Relaxed point defects in SnN2 (Pa-3)

Each is one defect in a periodic cell, named by the atoms that it adds and removes. Nearby atoms may have rearranged, and its site needn't be the most stable one. Unless it was free, the lattice is the bulk crystal's, which may come from another functional.

One Sn vacancy (N64Sn31, charge -2, atomic moments summing to 1.5 μB), loosely relaxed in r2SCAN:
95
Lattice="10.1736 0 0 0 10.1736 0 0 0 10.1736" pbc="T T T"
Sn 7.673 2.508 0.006
Sn 7.661 7.678 0.003
N 4.668 2.124 0.43
N 9.725 2.204 0.442
N 2.973 4.633 0.419
N 8.045 4.67 0.415
N 4.641 7.204 0.415
N 9.773 7.175 0.401
N 7.966 9.727 0.447
N 2.997 9.768 0.398
N 2.121 2.12 2.118
N 7.195 2.113 2.126
N 0.43 4.667 2.123
N 5.516 4.655 2.116
N 2.127 7.193 2.114
N 7.201 7.186 2.119
N 5.499 9.753 2.126
N 0.44 9.726 2.205
Sn 5.087 2.535 2.541
Sn 10.167 2.511 2.494
Sn 2.541 5.087 2.533
Sn 7.638 5.082 2.535
Sn 5.087 7.635 2.53
Sn 0.007 7.673 2.51
Sn 2.494 10.167 2.509
Sn 7.661 10.164 2.497
N 4.634 0.421 2.971
N 9.768 0.401 2.996
N 2.973 2.974 2.973
N 8.05 2.971 2.983
N 4.66 5.513 2.969
N 9.755 5.529 2.966
N 8.055 8.044 2.977
N 2.982 8.051 2.971
N 7.203 0.416 4.641
N 0.423 2.972 4.633
N 2.122 0.43 4.668
N 5.515 2.968 4.658
N 2.117 5.516 4.655
N 7.201 5.512 4.657
N 0.419 8.045 4.671
N 5.516 8.052 4.654
Sn 2.537 2.539 5.085
Sn 7.634 2.533 5.086
Sn 5.087 5.082 5.084
Sn 10.172 5.086 5.085
Sn 2.535 7.639 5.082
Sn 7.636 7.63 5.085
Sn -0.001 10.172 5.085
Sn 5.085 10.172 5.085
N 4.656 2.116 5.516
N 9.753 2.126 5.499
N 2.972 4.658 5.511
N 8.055 4.655 5.513
N 4.657 7.2 5.511
N 9.749 7.199 5.537
N 8.049 9.74 5.502
N 2.968 9.754 5.528
N 2.116 2.126 7.193
N 7.189 2.119 7.199
N 0.417 4.641 7.203
N 5.512 4.657 7.2
N 2.121 7.198 7.186
N 7.198 7.196 7.196
N 5.538 9.749 7.199
N 0.403 9.77 7.174
Sn 5.084 2.535 7.636
Sn 2.532 5.086 7.635
Sn 7.631 5.085 7.634
Sn 5.085 7.635 7.631
Sn 2.511 0.006 7.672
Sn 7.677 0.002 7.662
Sn 10.166 2.498 7.662
Sn 0.004 7.659 7.675
N 4.673 0.417 8.044
N 9.731 0.444 7.965
N 9.742 5.503 8.046
N 2.976 8.056 8.043
N 2.971 2.984 8.05
N 8.044 2.977 8.056
N 4.655 5.515 8.053
N 8.051 8.051 8.051
N 2.207 0.442 9.723
N 7.199 5.537 9.749
N 0.447 7.966 9.728
N 5.504 8.047 9.74
N 7.175 0.402 9.771
N 0.399 2.995 9.769
N 5.531 2.967 9.754
N 2.126 5.499 9.753
Sn 2.51 2.493 10.165
Sn -0.001 5.085 10.171
Sn 5.086 5.086 10.172
Sn 2.5 7.661 10.164
Sn 5.087 10.172 10.172

One Sn vacancy (N64Sn31, charge -4), relaxed in r2SCAN:
95
Lattice="10.1736 0 0 0 10.1736 0 0 0 10.1736" pbc="T T T"
Sn 7.685 2.499 0.009
Sn 7.673 7.69 0.012
N 4.663 2.132 0.438
N 2.979 4.621 0.417
N 8.032 4.662 0.42
N 4.638 7.199 0.415
N 9.769 7.154 0.409
N 3.017 9.76 0.403
N 9.711 2.213 0.457
N 7.962 9.713 0.457
N 2.12 2.118 2.117
N 7.189 2.112 2.131
N 0.439 4.662 2.131
N 5.518 4.652 2.121
N 2.135 7.186 2.113
N 7.2 7.178 2.128
N 5.508 9.748 2.139
N 0.457 9.712 2.207
Sn 5.082 2.527 2.535
Sn 10.16 2.497 2.48
Sn 2.537 5.082 2.526
Sn 7.645 5.08 2.53
Sn 5.092 7.638 2.525
Sn 0.012 7.685 2.498
Sn 2.48 10.159 2.497
Sn 7.674 10.158 2.485
N 4.623 0.419 2.976
N 9.762 0.403 3.013
N 2.973 2.973 2.972
N 8.042 2.972 2.99
N 4.659 5.512 2.97
N 9.757 5.533 2.972
N 2.991 8.042 2.972
N 8.057 8.037 2.983
N 7.198 0.415 4.638
N 0.42 2.976 4.621
N 2.131 0.438 4.664
N 5.514 2.97 4.656
N 2.121 5.516 4.653
N 7.199 5.513 4.659
N 0.423 8.03 4.662
N 5.518 8.048 4.653
Sn 2.528 2.535 5.081
Sn 7.64 2.526 5.09
Sn 5.086 5.084 5.084
Sn 10.173 5.085 5.085
Sn 2.531 7.644 5.08
Sn 7.644 7.635 5.088
Sn 5.086 10.172 5.085
Sn 10.172 10.172 5.084
N 4.653 2.122 5.516
N 9.748 2.14 5.508
N 2.972 4.657 5.511
N 8.05 4.654 5.516
N 4.658 7.2 5.512
N 9.751 7.194 5.549
N 8.041 9.731 5.507
N 2.974 9.755 5.532
N 2.115 2.132 7.187
N 7.18 2.128 7.197
N 0.415 4.637 7.198
N 5.513 4.658 7.199
N 2.129 7.198 7.179
N 7.199 7.197 7.197
N 0.41 9.767 7.155
N 5.55 9.751 7.193
Sn 5.081 2.53 7.643
Sn 2.526 5.091 7.639
Sn 7.636 5.089 7.643
Sn 5.089 7.644 7.635
Sn 2.499 0.011 7.686
Sn 7.691 0.012 7.672
Sn 10.158 2.487 7.672
Sn 0.012 7.672 7.69
N 4.664 0.421 8.03
N 9.715 0.458 7.962
N 2.972 2.992 8.042
N 4.654 5.518 8.048
N 9.732 5.508 8.039
N 2.983 8.057 8.038
N 8.036 2.985 8.056
N 8.052 8.053 8.053
N 2.209 0.457 9.713
N 2.14 5.508 9.75
N 0.461 7.956 9.713
N 5.509 8.038 9.731
N 7.154 0.411 9.767
N 0.404 3.016 9.76
N 5.534 2.972 9.754
N 7.194 5.549 9.752
Sn 2.498 2.48 10.159
Sn -0.001 5.084 10.171
Sn 5.086 5.086 10.172
Sn 2.488 7.672 10.159
Sn 5.085 10.171 10.171

One Sn vacancy (N64Sn31, charge -1, atomic moments summing to 0.8 μB), loosely relaxed in r2SCAN:
95
Lattice="10.1736 0 0 0 10.1736 0 0 0 10.1736" pbc="T T T"
Sn 7.669 2.515 0.005
Sn 7.661 7.673 0
N 4.67 2.122 0.424
N 9.725 2.205 0.44
N 2.97 4.639 0.419
N 8.048 4.676 0.415
N 4.645 7.209 0.415
N 9.782 7.185 0.395
N 7.97 9.736 0.442
N 2.988 9.776 0.392
N 2.121 2.119 2.116
N 7.198 2.114 2.121
N 0.426 4.669 2.12
N 5.514 4.657 2.114
N 2.128 7.197 2.111
N 7.202 7.193 2.115
N 5.494 9.755 2.119
N 0.44 9.724 2.205
Sn 5.089 2.54 2.543
Sn 10.167 2.516 2.5
Sn 2.539 5.089 2.539
Sn 7.636 5.085 2.541
Sn 5.086 7.634 2.538
Sn 0.007 7.669 2.516
Sn 2.495 10.169 2.517
Sn 7.66 10.169 2.506
N 4.639 0.421 2.967
N 9.775 0.397 2.989
N 2.973 2.974 2.971
N 8.051 2.972 2.98
N 4.66 5.514 2.969
N 9.754 5.529 2.964
N 8.054 8.049 2.975
N 2.981 8.055 2.969
N 7.203 0.417 4.643
N 0.423 2.97 4.634
N 2.122 0.429 4.67
N 5.516 2.968 4.658
N 2.116 5.514 4.658
N 7.2 5.514 4.658
N 0.419 8.047 4.673
N 5.516 8.054 4.656
Sn 2.537 2.54 5.087
Sn 7.635 2.536 5.085
Sn 5.088 5.083 5.084
Sn 10.172 5.086 5.085
Sn 2.535 7.635 5.082
Sn 7.636 7.628 5.085
Sn -0.001 10.172 5.085
Sn 5.085 10.172 5.084
N 4.656 2.115 5.512
N 9.753 2.124 5.496
N 2.973 4.657 5.511
N 8.056 4.656 5.512
N 4.656 7.201 5.511
N 9.749 7.2 5.536
N 8.05 9.741 5.499
N 2.968 9.753 5.526
N 2.117 2.121 7.196
N 7.19 2.115 7.2
N 0.417 4.641 7.205
N 5.512 4.656 7.201
N 2.121 7.197 7.189
N 7.199 7.196 7.199
N 5.533 9.749 7.202
N 0.397 9.773 7.181
Sn 5.083 2.536 7.629
Sn 2.535 5.082 7.63
Sn 7.632 5.084 7.628
Sn 5.085 7.63 7.626
Sn 2.511 0.002 7.663
Sn 7.677 0 7.653
Sn 10.166 2.5 7.654
Sn 0.003 7.654 7.67
N 4.677 0.415 8.05
N 9.732 0.446 7.964
N 9.745 5.5 8.049
N 2.974 8.055 8.047
N 2.969 2.977 8.055
N 8.043 2.974 8.057
N 4.657 5.513 8.055
N 8.05 8.051 8.053
N 2.204 0.434 9.727
N 0.447 7.965 9.729
N 5.502 8.049 9.745
N 7.185 0.394 9.777
N 0.39 2.985 9.774
N 5.526 2.962 9.754
N 2.123 5.494 9.755
N 7.201 5.531 9.75
Sn 2.51 2.498 10.168
Sn -0.001 5.085 10.172
Sn 5.085 5.086 10.172
Sn 2.503 7.655 10.165
Sn 5.087 10.172 10.171

One Sn vacancy (N64Sn31, charge -3, atomic moments summing to 0.8 μB), loosely relaxed in r2SCAN:
95
Lattice="10.1736 0 0 0 10.1736 0 0 0 10.1736" pbc="T T T"
Sn 7.676 2.502 0.006
Sn 7.667 7.686 0.007
N 4.665 2.128 0.434
N 2.975 4.627 0.418
N 8.04 4.667 0.417
N 4.641 7.201 0.415
N 9.772 7.165 0.405
N 3.009 9.764 0.401
N 9.717 2.211 0.45
N 7.965 9.721 0.452
N 2.12 2.118 2.117
N 7.193 2.113 2.126
N 0.433 4.664 2.125
N 5.516 4.653 2.119
N 2.132 7.189 2.113
N 7.202 7.182 2.122
N 5.505 9.75 2.132
N 0.45 9.718 2.203
Sn 5.085 2.529 2.537
Sn 10.164 2.502 2.489
Sn 2.537 5.084 2.53
Sn 7.642 5.081 2.533
Sn 5.09 7.639 2.529
Sn 0.013 7.681 2.506
Sn 2.485 10.161 2.505
Sn 7.668 10.161 2.491
N 4.627 0.419 2.972
N 9.766 0.401 3.005
N 2.972 2.974 2.972
N 8.047 2.972 2.985
N 4.66 5.512 2.97
N 9.756 5.531 2.967
N 2.989 8.045 2.972
N 8.057 8.04 2.98
N 7.2 0.415 4.64
N 0.421 2.975 4.627
N 2.128 0.435 4.666
N 5.514 2.97 4.657
N 2.119 5.516 4.655
N 7.2 5.513 4.657
N 0.422 8.035 4.666
N 5.518 8.049 4.654
Sn 2.531 2.534 5.084
Sn 7.637 2.529 5.088
Sn 5.088 5.084 5.085
Sn 10.171 5.086 5.084
Sn 2.533 7.643 5.081
Sn 7.641 7.633 5.087
Sn 0 10.172 5.085
Sn 5.085 10.172 5.084
N 4.654 2.12 5.515
N 9.749 2.135 5.503
N 2.972 4.657 5.511
N 8.052 4.654 5.514
N 4.657 7.2 5.512
N 9.751 7.195 5.543
N 8.044 9.734 5.504
N 2.972 9.755 5.53
N 2.114 2.13 7.19
N 7.183 2.125 7.198
N 0.416 4.639 7.201
N 5.512 4.657 7.2
N 2.126 7.197 7.184
N 7.2 7.197 7.198
N 0.406 9.77 7.165
N 5.544 9.751 7.196
Sn 5.081 2.532 7.639
Sn 2.53 5.088 7.638
Sn 7.634 5.087 7.636
Sn 5.088 7.64 7.632
Sn 2.503 0.009 7.678
Sn 7.687 0.009 7.666
Sn 10.16 2.488 7.664
Sn 0.008 7.669 7.68
N 4.667 0.42 8.037
N 9.721 0.452 7.967
N 2.97 2.988 8.047
N 9.738 5.506 8.044
N 2.98 8.056 8.042
N 8.039 2.982 8.056
N 4.655 5.516 8.051
N 8.052 8.053 8.053
N 2.208 0.45 9.718
N 0.455 7.958 9.719
N 5.507 8.042 9.735
N 7.163 0.405 9.769
N 0.399 3.005 9.765
N 5.531 2.97 9.754
N 2.132 5.503 9.752
N 7.197 5.543 9.75
Sn 2.504 2.485 10.162
Sn 0 5.085 10.172
Sn 5.085 5.085 10.171
Sn 2.496 7.667 10.163
Sn 5.086 10.172 10.171

One N vacancy (N63Sn32, charge +1), relaxed in r2SCAN:
95
Lattice="10.1736 0 0 0 10.1736 0 0 0 10.1736" pbc="T T T"
Sn 0.016 0.017 0.019
Sn 7.628 2.553 0.011
Sn 2.546 7.631 0.007
Sn 7.636 7.639 0.003
N 4.668 2.114 0.411
N 2.966 4.674 0.407
N 8.06 4.663 0.431
N 4.659 7.21 0.428
N 9.752 7.222 0.439
N 8.075 9.755 0.437
N 9.8 2.135 0.479
N 2.984 9.776 0.461
N 7.172 2.115 2.115
N 5.498 4.646 2.107
N 0.411 4.669 2.117
N 2.115 7.171 2.115
N 7.212 7.21 2.118
N 5.52 9.729 2.114
N 0.476 9.802 2.136
Sn 7.631 0.007 2.546
Sn 5.001 2.539 2.532
Sn 2.532 5.003 2.54
Sn 7.608 5.094 2.547
Sn 5.092 7.609 2.545
Sn 10.096 2.597 2.596
Sn 0.011 7.628 2.553
Sn 2.593 10.097 2.597
N 2.819 2.819 2.82
N 4.674 0.407 2.966
N 9.777 0.462 2.984
N 8.017 2.978 2.977
N 4.637 5.496 2.96
N 9.728 5.512 2.976
N 2.975 8.019 2.978
N 8.066 8.065 2.973
N 5.498 2.957 4.638
N 2.105 5.499 4.648
N 2.114 0.41 4.67
N 7.209 0.427 4.661
N 0.407 2.968 4.676
N 7.193 5.517 4.662
N 0.431 8.06 4.664
N 5.513 8.05 4.658
Sn 2.539 2.531 5.003
Sn 7.61 2.544 5.094
Sn 5.077 5.076 5.078
Sn 10.164 5.098 5.098
Sn 2.545 7.609 5.095
Sn 7.629 7.629 5.092
Sn 5.095 10.164 5.098
Sn 10.172 10.171 5.106
N 4.646 2.106 5.499
N 9.729 2.115 5.522
N 2.96 4.638 5.497
N 8.05 4.658 5.513
N 4.659 7.194 5.518
N 9.745 7.209 5.522
N 2.975 9.728 5.511
N 8.062 9.744 5.519
N 2.116 2.114 7.173
N 7.211 2.116 7.212
N 0.427 4.661 7.209
N 5.516 4.659 7.196
N 2.115 7.21 7.21
N 7.207 7.207 7.207
N 5.521 9.746 7.208
N 0.437 9.754 7.224
Sn 2.554 0.01 7.628
Sn 7.638 0.002 7.637
Sn 0.007 2.547 7.632
Sn 5.094 2.545 7.61
Sn 2.543 5.093 7.61
Sn 7.63 5.091 7.63
Sn 0.003 7.636 7.639
Sn 5.089 7.63 7.63
N 2.977 2.976 8.019
N 4.657 5.512 8.05
N 4.664 0.431 8.061
N 9.755 0.438 8.076
N 8.064 2.973 8.068
N 9.744 5.519 8.061
N 2.971 8.068 8.065
N 8.062 8.063 8.064
N 5.512 2.975 9.728
N 2.114 5.52 9.731
N 7.207 5.521 9.747
N 5.519 8.06 9.745
N 7.221 0.438 9.755
N 2.133 0.476 9.802
N 0.462 2.984 9.778
N 0.437 8.075 9.756
Sn 2.596 2.594 10.096
Sn 5.096 5.096 10.166
Sn 10.171 5.105 10.171
Sn 5.104 10.171 10.171

One N vacancy (N63Sn32, charge -1), loosely relaxed in r2SCAN:
95
Lattice="10.1736 0 0 0 10.1736 0 0 0 10.1736" pbc="T T T"
Sn 7.605 2.543 0.003
Sn 5.079 5.092 0.01
Sn 10.166 5.077 0.006
Sn 2.534 7.616 0.005
Sn 7.621 7.626 0.005
Sn 2.497 2.502 0.093
N 4.662 2.114 0.448
N 9.694 2.112 0.379
N 2.964 4.661 0.438
N 8.05 4.656 0.427
N 4.652 7.212 0.427
N 9.734 7.19 0.425
N 2.961 9.719 0.371
N 8.047 9.742 0.419
N 7.195 2.122 2.119
N 0.448 4.662 2.118
N 5.53 4.691 2.122
N 2.12 7.195 2.122
N 7.199 7.198 2.116
N 0.375 9.693 2.111
N 5.505 9.756 2.113
Sn 7.616 0.005 2.534
Sn 2.507 0.096 2.496
Sn 0.088 2.5 2.508
Sn 7.636 5.073 2.547
Sn 0.003 7.604 2.545
Sn 5.075 7.65 2.543
Sn 5.038 2.58 2.583
Sn 2.582 5.042 2.582
N 4.659 0.438 2.966
N 9.723 0.374 2.958
N 8.098 2.957 2.957
N 9.751 5.495 2.971
N 4.696 5.565 2.976
N 2.954 8.103 2.957
N 8.055 8.055 2.969
N 3.066 3.072 3.071
N 2.114 0.449 4.664
N 7.211 0.424 4.653
N 0.438 2.966 4.662
N 5.565 2.973 4.696
N 2.119 5.533 4.693
N 7.208 5.512 4.663
N 0.426 8.049 4.657
N 5.52 8.07 4.662
Sn 2.581 2.582 5.041
Sn 5.091 0.009 5.08
Sn 7.649 2.543 5.078
Sn 0.007 5.08 5.093
Sn 5.086 5.085 5.087
Sn 2.544 7.638 5.072
Sn 7.629 7.626 5.082
Sn 0.005 10.165 5.078
N 4.69 2.122 5.532
N 9.754 2.112 5.508
N 8.069 4.66 5.519
N 4.661 7.211 5.514
N 9.742 7.196 5.514
N 8.065 9.74 5.51
N 2.97 9.751 5.495
N 2.976 4.697 5.565
N 2.123 2.118 7.196
N 7.198 2.114 7.199
N 0.424 4.652 7.211
N 5.511 4.662 7.212
N 2.115 7.196 7.196
N 7.201 7.2 7.202
N 0.424 9.735 7.191
N 5.513 9.744 7.196
Sn 2.546 0.001 7.605
Sn 7.624 0.004 7.623
Sn 0.005 2.533 7.618
Sn 5.073 2.545 7.637
Sn 7.627 5.08 7.629
Sn 0.004 7.621 7.626
Sn 5.078 7.63 7.63
Sn 2.543 5.076 7.65
N 9.743 0.418 8.046
N 4.658 0.427 8.051
N 2.956 2.955 8.101
N 8.054 2.967 8.057
N 4.66 5.52 8.071
N 9.741 5.51 8.064
N 2.963 8.056 8.055
N 8.056 8.059 8.059
N 2.11 0.374 9.692
N 7.19 0.424 9.738
N 0.373 2.96 9.722
N 7.195 5.513 9.746
N 0.419 8.045 9.743
N 5.511 8.062 9.741
N 5.497 2.969 9.752
N 2.114 5.505 9.758
Sn 5.078 0.004 10.165
Sn 10.166 10.166 10.167

One N vacancy (N63Sn32, charge -3, atomic moments summing to 1.6 μB), loosely relaxed in r2SCAN:
95
Lattice="10.1736 0 0 0 10.1736 0 0 0 10.1736" pbc="T T T"
Sn 5.085 5.094 0.013
Sn 10.17 5.065 0.009
Sn 2.533 7.616 0.003
Sn 7.622 7.624 0.004
Sn 2.475 2.493 0.182
N 9.662 2.094 0.323
N 2.97 9.676 0.325
N 4.708 2.115 0.445
N 2.998 4.711 0.44
N 8.05 4.657 0.426
N 4.663 7.208 0.425
N 9.725 7.177 0.413
N 8.039 9.736 0.408
N 7.197 2.128 2.126
N 0.444 4.706 2.114
N 5.534 4.688 2.126
N 2.126 7.199 2.13
N 7.188 7.184 2.116
N 0.324 9.663 2.092
N 5.525 9.752 2.121
Sn 7.614 0.002 2.536
Sn 2.492 0.181 2.477
Sn 0.178 2.478 2.492
Sn 7.645 5.063 2.544
Sn 10.171 7.61 2.538
Sn 5.067 7.656 2.542
Sn 5.042 2.57 2.581
Sn 2.576 5.047 2.574
N 9.675 0.324 2.971
N 4.707 0.436 2.995
N 8.111 2.958 2.958
N 9.748 5.529 2.976
N 4.701 5.568 2.975
N 8.039 8.045 2.969
N 2.956 8.115 2.961
N 3.107 3.113 3.108
N 2.114 0.444 4.711
N 7.207 0.423 4.666
N 0.439 2.993 4.708
N 5.569 2.973 4.701
N 2.122 5.536 4.693
N 7.201 5.513 4.661
N 0.429 8.049 4.658
N 5.52 8.066 4.666
Sn 2.574 2.58 5.041
Sn 5.093 0.013 5.084
Sn 7.653 2.541 5.07
Sn 0.01 5.083 5.091
Sn 5.076 5.076 5.08
Sn 2.545 7.642 5.065
Sn 7.629 7.628 5.076
Sn 0.008 10.168 5.065
N 4.688 2.124 5.536
N 9.753 2.12 5.527
N 8.066 4.665 5.517
N 4.662 7.204 5.514
N 9.742 7.198 5.515
N 2.977 9.746 5.531
N 8.065 9.738 5.518
N 2.974 4.702 5.573
N 2.133 2.126 7.198
N 7.188 2.115 7.19
N 0.424 4.662 7.207
N 5.512 4.664 7.206
N 2.115 7.187 7.186
N 7.198 7.197 7.198
N 0.412 9.725 7.177
N 5.51 9.745 7.199
Sn 7.622 0.005 7.624
Sn 0.001 2.533 7.617
Sn 5.068 2.546 7.641
Sn 7.629 5.074 7.627
Sn 0.004 7.621 7.626
Sn 5.074 7.63 7.63
Sn 2.536 10.169 7.613
Sn 2.542 5.071 7.657
N 9.736 0.406 8.039
N 8.045 2.969 8.042
N 2.966 8.041 8.048
N 4.656 0.43 8.051
N 2.96 2.959 8.114
N 4.665 5.521 8.068
N 9.742 5.515 8.063
N 8.052 8.055 8.055
N 2.089 0.323 9.662
N 7.174 0.412 9.729
N 0.323 2.971 9.674
N 5.532 2.976 9.747
N 7.196 5.514 9.743
N 0.407 8.04 9.738
N 5.517 8.063 9.741
N 2.122 5.526 9.755
Sn 5.063 0.008 10.171
Sn 7.612 2.537 10.172
Sn 10.162 10.163 10.163

One N vacancy (N63Sn32, charge -2, atomic moments summing to 0.8 μB), loosely relaxed in r2SCAN:
95
Lattice="10.1736 0 0 0 10.1736 0 0 0 10.1736" pbc="T T T"
Sn 7.594 2.542 -0.001
Sn 5.075 5.083 0.018
Sn 10.163 5.073 0.009
Sn 2.532 7.603 0
Sn 7.624 7.627 0.005
Sn 2.466 2.476 0.171
N 9.657 2.092 0.326
N 2.973 9.67 0.32
N 2.963 4.655 0.444
N 8.045 4.656 0.427
N 4.657 7.203 0.428
N 9.73 7.187 0.415
N 8.046 9.741 0.414
N 4.655 2.11 0.455
N 7.199 2.134 2.123
N 0.432 4.72 2.119
N 5.529 4.688 2.126
N 2.129 7.2 2.127
N 7.2 7.201 2.116
N 0.369 9.697 2.099
N 5.535 9.752 2.12
Sn 7.63 0.014 2.537
Sn 2.543 0.13 2.468
Sn 0.122 2.525 2.477
Sn 7.635 5.08 2.548
Sn 0.004 7.626 2.538
Sn 5.08 7.648 2.546
Sn 5.041 2.572 2.588
Sn 2.573 5.044 2.582
N 4.72 0.433 2.998
N 9.72 0.375 2.968
N 8.106 2.97 2.956
N 9.739 5.545 2.98
N 4.695 5.566 2.977
N 2.964 8.109 2.958
N 8.052 8.062 2.97
N 3.084 3.089 3.088
N 7.216 0.425 4.665
N 2.116 0.452 4.677
N 0.437 2.978 4.675
N 5.567 2.974 4.701
N 2.118 5.535 4.693
N 7.202 5.514 4.665
N 0.431 8.056 4.658
N 5.522 8.066 4.667
Sn 2.576 2.579 5.041
Sn 0.016 0.001 5.068
Sn 5.1 0.01 5.087
Sn 7.651 2.543 5.075
Sn 0.006 5.086 5.089
Sn 5.08 5.079 5.083
Sn 2.546 7.642 5.069
Sn 7.631 7.626 5.079
N 4.688 2.123 5.534
N 9.753 2.119 5.514
N 8.067 4.663 5.518
N 4.661 7.205 5.514
N 9.745 7.203 5.512
N 8.074 9.74 5.517
N 2.974 9.753 5.502
N 2.972 4.698 5.567
N 2.124 2.121 7.197
N 7.19 2.115 7.196
N 0.417 4.653 7.208
N 5.505 4.659 7.214
N 2.112 7.184 7.187
N 7.199 7.2 7.2
N 0.424 9.73 7.183
N 5.516 9.74 7.198
Sn 2.546 0 7.604
Sn 7.627 0.003 7.625
Sn 0.004 2.531 7.617
Sn 5.058 2.542 7.641
Sn 7.622 5.08 7.627
Sn 0.002 7.62 7.622
Sn 5.076 7.626 7.628
Sn 2.536 5.061 7.653
N 4.66 0.424 8.05
N 9.745 0.41 8.04
N 2.96 8.043 8.048
N 2.948 2.949 8.12
N 8.044 2.97 8.053
N 4.655 5.516 8.075
N 9.737 5.51 8.064
N 8.054 8.057 8.058
N 2.111 0.353 9.681
N 7.18 0.419 9.735
N 0.354 2.951 9.705
N 7.19 5.514 9.745
N 0.415 8.039 9.735
N 5.515 8.053 9.741
N 5.49 2.966 9.755
N 2.114 5.496 9.758
Sn 5.072 10.172 10.168
Sn 10.163 10.161 10.165

One N vacancy (N63Sn32, charge -4, atomic moments summing to 0.8 μB), loosely relaxed in r2SCAN:
95
Lattice="10.1736 0 0 0 10.1736 0 0 0 10.1736" pbc="T T T"
Sn 5.052 0.006 0.002
Sn 5.084 5.09 0.019
Sn 10.168 5.056 0.017
Sn 7.624 7.623 0.004
N 9.63 2.071 0.269
Sn 2.445 2.473 0.254
N 2.98 9.631 0.274
N 4.698 2.117 0.45
N 3 4.708 0.443
N 8.046 4.655 0.429
N 4.668 7.202 0.427
N 9.72 7.17 0.405
N 8.035 9.735 0.403
N 7.197 2.138 2.126
N 5.532 4.686 2.129
N 0.424 4.759 2.124
N 2.132 7.197 2.132
N 7.186 7.186 2.117
N 0.315 9.668 2.079
N 5.551 9.751 2.132
Sn 2.532 0.22 2.449
Sn 7.628 0.011 2.54
Sn 0.213 2.503 2.459
Sn 7.64 5.067 2.547
Sn 10.172 7.635 2.531
Sn 5.067 7.656 2.545
Sn 5.044 2.561 2.587
Sn 2.566 5.049 2.573
N 9.672 0.327 2.981
N 4.768 0.436 3.03
N 8.111 2.97 2.957
N 4.699 5.569 2.976
N 9.733 5.58 2.989
N 2.964 8.112 2.96
N 8.033 8.05 2.971
N 3.12 3.128 3.123
N 2.118 0.445 4.725
N 7.213 0.424 4.679
N 0.44 3.002 4.715
N 5.571 2.975 4.706
N 2.122 5.537 4.693
N 7.198 5.517 4.667
N 0.434 8.051 4.661
N 5.524 8.063 4.672
Sn 2.57 2.573 5.044
Sn 0.02 -0.001 5.054
Sn 5.102 0.013 5.093
Sn 7.656 2.542 5.065
Sn 0.01 5.087 5.09
Sn 5.072 5.072 5.077
Sn 2.548 7.646 5.059
Sn 7.633 7.632 5.074
N 4.687 2.126 5.538
N 9.753 2.126 5.526
N 8.065 4.668 5.518
N 4.664 7.199 5.516
N 9.745 7.2 5.516
N 2.982 9.747 5.541
N 8.076 9.74 5.526
N 2.973 4.7 5.572
N 2.133 2.128 7.197
N 7.18 2.116 7.186
N 0.42 4.662 7.205
N 5.51 4.663 7.206
N 2.112 7.177 7.174
N 7.195 7.195 7.196
N 0.411 9.718 7.17
N 5.512 9.743 7.202
Sn 7.624 0.003 7.626
Sn 0 2.527 7.61
Sn 5.055 2.546 7.643
Sn 7.628 5.073 7.627
Sn 0.002 7.618 7.624
Sn 5.069 7.628 7.631
Sn 2.535 10.17 7.612
Sn 2.538 5.059 7.656
N 9.739 0.397 8.033
N 8.036 2.971 8.038
N 2.962 8.027 8.04
N 4.658 0.431 8.051
N 2.955 2.957 8.122
N 4.663 5.519 8.07
N 9.741 5.513 8.065
N 8.049 8.052 8.054
N 2.09 0.309 9.657
N 7.161 0.407 9.726
N 0.306 2.958 9.656
N 5.525 2.976 9.748
N 7.194 5.512 9.743
N 0.403 8.031 9.731
N 5.522 8.058 9.741
N 2.124 5.517 9.753
Sn 7.601 2.533 10.169
Sn 2.531 7.603 10.171
Sn 10.157 10.156 10.162
